Relaxed surfaces of CdPt (P4/mmm)

Miller indices refer to the conventional cell with roughly a = 3.0 Å, c = 3.8 Å. A slab's termination, or an adsorbate's site, needn't be the most stable one. Unless it was free, the lattice is the bulk crystal's, which may come from another functional.

A (101) slab (4 Cd and 4 Pt atoms), relaxed in RPBE:
8
Lattice="3.035 0 0 0 4.9482 0 0 0 21.5711" pbc="T T F"
Cd 0 3.071 7.023
Pt 1.517 0.591 7.346
Cd 0 1.278 9.635
Pt 1.517 3.704 9.554
Cd 0 4.259 11.936
Pt 1.517 1.833 12.017
Pt 1.517 4.946 14.225
Cd 0 2.466 14.548

A (101) slab with H added as an adsorbate (8 Cd, 1 H and 8 Pt atoms), relaxed in RPBE with the first 8 atoms held:
17
Lattice="3.035 4.9482 0 -3.035 4.9482 0 0 0 21.5711" pbc="T T F"
Cd 0 3.071 5.773
Cd 0 8.019 5.773
Pt -1.517 5.54 6.096
Pt 1.517 5.54 6.096
Pt -1.517 3.704 8.304
Pt 1.517 3.704 8.304
Cd 0 1.278 8.385
Cd 0 6.226 8.385
Cd 0 4.259 10.664
Cd 0 9.229 10.695
Pt -1.515 6.784 10.758
Pt 1.515 6.784 10.758
Pt -1.452 4.864 13.05
Pt 1.452 4.864 13.05
Cd 0 2.389 13.28
Cd 0 7.316 13.259
H 0 9.72 13.854

A (101) slab with H added as an adsorbate (8 Cd, 1 H and 8 Pt atoms), relaxed in RPBE with the first 8 atoms held:
17
Lattice="3.035 4.9482 0 -3.035 4.9482 0 0 0 21.5711" pbc="T T F"
Cd 0 3.071 5.773
Cd 0 8.019 5.773
Pt -1.517 5.54 6.096
Pt 1.517 5.54 6.096
Pt -1.517 3.704 8.304
Pt 1.517 3.704 8.304
Cd 0 1.278 8.385
Cd 0 6.226 8.385
Cd 0.002 4.252 10.684
Cd -0.002 9.202 10.686
Pt 1.517 6.742 10.774
Pt -1.517 6.774 10.774
Pt -1.514 4.961 12.983
Pt 1.514 4.944 13.072
Cd -0.013 2.456 13.273
Cd 0.014 7.411 13.275
H 1.511 4.429 14.58

A (101) slab with S added as an adsorbate (8 Cd, 8 Pt and 1 S atoms), relaxed in RPBE with the first 8 atoms held:
17
Lattice="3.035 4.9482 0 -3.035 4.9482 0 0 0 21.5711" pbc="T T F"
Cd 0 3.071 5.773
Cd 0 8.019 5.773
Pt -1.517 5.54 6.096
Pt 1.517 5.54 6.096
Pt -1.517 3.704 8.304
Pt 1.517 3.704 8.304
Cd 0 1.278 8.385
Cd 0 6.226 8.385
Cd 0 4.241 10.673
Cd 0 9.232 10.707
Pt -1.48 6.768 10.768
Pt 1.48 6.768 10.768
Pt -1.481 4.938 13.076
Pt 1.481 4.938 13.076
Cd 0 2.451 13.165
Cd 0 7.259 13.318
S 0 9.375 14.767

A (101) slab with S added as an adsorbate (8 Cd, 8 Pt and 1 S atoms), relaxed in RPBE with the first 8 atoms held:
17
Lattice="3.035 4.9482 0 -3.035 4.9482 0 0 0 21.5711" pbc="T T F"
Cd 0 3.071 5.773
Cd 0 8.019 5.773
Pt -1.517 5.54 6.096
Pt 1.517 5.54 6.096
Pt -1.517 3.704 8.304
Pt 1.517 3.704 8.304
Cd 0 1.278 8.385
Cd 0 6.226 8.385
Cd -0.016 4.22 10.677
Cd 0.016 9.168 10.677
Pt -1.517 6.734 10.825
Pt 1.517 6.748 10.775
Pt 1.517 4.877 12.901
Pt -1.517 4.958 13.053
Cd 0.038 2.342 13.32
Cd -0.038 7.29 13.32
S -1.517 3.581 14.933
